Relaxed structures: In(101) on YOF(0001) (rhombohedral oxyfluoride structure)

The metal film is strained to fit the substrate, and the learned potential PET-MAD placed it. DFT then relaxed the substrate's upper half and the film's two nearest planes, with the rest of the film rigid.

The strained film alone (36 In atoms), relaxed in r2SCAN+rVV10:
36
Lattice="-1.893 9.8363 0 -7.572 -6.5575 0 0 0 33.2182" pbc="T T F"
In -3.818 -0.608 19.647
In -6.97 0.45 19.649
In -4.395 2.629 19.642
In -1.927 4.905 19.641
In -5.124 5.891 19.643
In -6.314 -2.802 19.651
In -1.226 1.643 19.655
In -7.586 3.652 19.657
In -2.646 8.147 19.653
In -6.978 -4.619 22.321
In -4.468 -2.433 22.319
In -7.625 -1.338 22.321
In -1.954 -0.224 22.32
In -5.102 0.848 22.32
In -8.276 1.922 22.32
In -2.567 3.053 22.322
In -5.732 4.105 22.323
In -3.23 6.313 22.32
In -5.084 -4.289 24.897
In -2.56 -2.103 24.897
In -5.715 -1.01 24.897
In -0.036 0.083 24.897
In -3.191 1.176 24.897
In -6.346 2.269 24.897
In -0.667 3.362 24.897
In -3.822 4.455 24.897
In -1.298 6.641 24.897
In -6.223 -2.973 27.596
In -3.699 -0.787 27.596
In -6.854 0.306 27.596
In -1.175 1.399 27.596
In -4.33 2.492 27.596
In -7.485 3.585 27.596
In -1.806 4.678 27.596
In -4.961 5.77 27.596
In -2.437 7.956 27.596

The substrate's slab alone (28 F, 28 O and 28 Y atoms), relaxed in r2SCAN+rVV10:
84
Lattice="-1.893 9.8363 0 -7.572 -6.5575 0 0 0 33.2182" pbc="T T F"
F -5.68 -3.28 5.5
F -7.573 -0.001 5.5
F -3.787 -0.001 5.5
F -0.001 -0.001 5.5
F -5.68 3.277 5.5
F -1.894 3.277 5.5
F -3.787 6.556 5.5
Y -7.572 -2.187 6.562
Y -3.787 -2.187 6.562
Y -5.679 1.092 6.562
Y -1.893 1.092 6.562
Y -7.572 4.37 6.562
Y -3.787 4.37 6.562
Y -1.893 7.649 6.562
O -7.573 -4.373 7.127
O -5.68 -1.094 7.127
O -1.894 -1.094 7.127
O -7.573 2.185 7.127
O -3.787 2.185 7.127
O -5.68 5.463 7.127
O -1.894 5.463 7.127
O -7.572 -2.187 8.813
O -3.786 -2.187 8.813
O -5.679 1.092 8.813
O -1.893 1.092 8.813
O -7.572 4.371 8.813
O -3.786 4.371 8.813
O -1.893 7.65 8.813
Y -7.572 -4.372 9.375
Y -5.679 -1.094 9.375
Y -1.893 -1.094 9.375
Y -7.572 2.185 9.375
Y -3.786 2.185 9.375
Y -5.679 5.464 9.375
Y -1.893 5.464 9.375
F -5.679 -3.279 10.426
F -7.572 0 10.426
F -3.786 0 10.426
F 0 0 10.426
F -5.679 3.279 10.426
F -1.893 3.279 10.426
F -3.786 6.557 10.426
F -7.572 -4.372 11.783
F -5.679 -1.093 11.783
F -1.893 -1.093 11.783
F -7.572 2.186 11.783
F -3.786 2.186 11.783
F -5.679 5.465 11.783
F -1.893 5.465 11.783
Y -5.679 -3.28 12.832
Y -7.572 -0.001 12.832
Y -3.786 -0.001 12.832
Y 0 -0.001 12.832
Y -5.679 3.278 12.832
Y -1.893 3.278 12.832
Y -3.786 6.557 12.832
O -7.572 -2.187 13.394
O -3.787 -2.187 13.394
O -5.68 1.092 13.394
O -1.893 1.092 13.394
O -7.572 4.371 13.394
O -3.787 4.371 13.394
O -1.893 7.65 13.394
O -5.68 -3.28 15.077
O -7.573 -0.001 15.077
O -3.787 -0.001 15.077
O -0.001 -0.001 15.077
O -5.68 3.278 15.077
O -1.894 3.278 15.077
O -3.787 6.556 15.077
Y -7.573 -2.187 15.643
Y -3.787 -2.187 15.643
Y -5.68 1.092 15.643
Y -1.894 1.092 15.643
Y -7.573 4.371 15.643
Y -3.787 4.371 15.643
Y -1.894 7.649 15.643
F -7.573 -4.373 16.704
F -5.68 -1.094 16.704
F -1.894 -1.094 16.704
F -7.573 2.185 16.704
F -3.787 2.185 16.704
F -5.68 5.464 16.704
F -1.894 5.464 16.704

The strained film alone (36 In atoms), relaxed in r2SCAN+rVV10:
36
Lattice="-1.893 9.8363 0 -7.572 -6.5575 0 0 0 33.2182" pbc="T T F"
In -6.365 -2.786 19.048
In -3.841 -0.6 19.048
In -6.996 0.492 19.048
In -1.317 1.585 19.048
In -4.472 2.678 19.048
In -7.627 3.771 19.048
In -1.948 4.864 19.048
In -5.103 5.957 19.048
In -2.579 8.143 19.048
In -6.913 -4.71 21.738
In -4.389 -2.525 21.738
In -7.544 -1.432 21.738
In -1.865 -0.339 21.738
In -5.02 0.754 21.738
In -8.175 1.847 21.738
In -2.496 2.94 21.738
In -5.651 4.033 21.738
In -3.127 6.219 21.738
In -8.038 -3.409 24.328
In -5.514 -1.223 24.328
In -8.669 -0.13 24.328
In -2.99 0.963 24.328
In -6.145 2.056 24.328
In -9.3 3.149 24.328
In -3.621 4.242 24.328
In -6.776 5.334 24.328
In -4.252 7.52 24.328
In -6.022 -3.186 27.027
In -3.498 -1 27.027
In -6.653 0.093 27.027
In -0.974 1.185 27.027
In -4.129 2.278 27.027
In -7.284 3.371 27.027
In -1.605 4.464 27.027
In -4.76 5.557 27.027
In -2.236 7.743 27.027
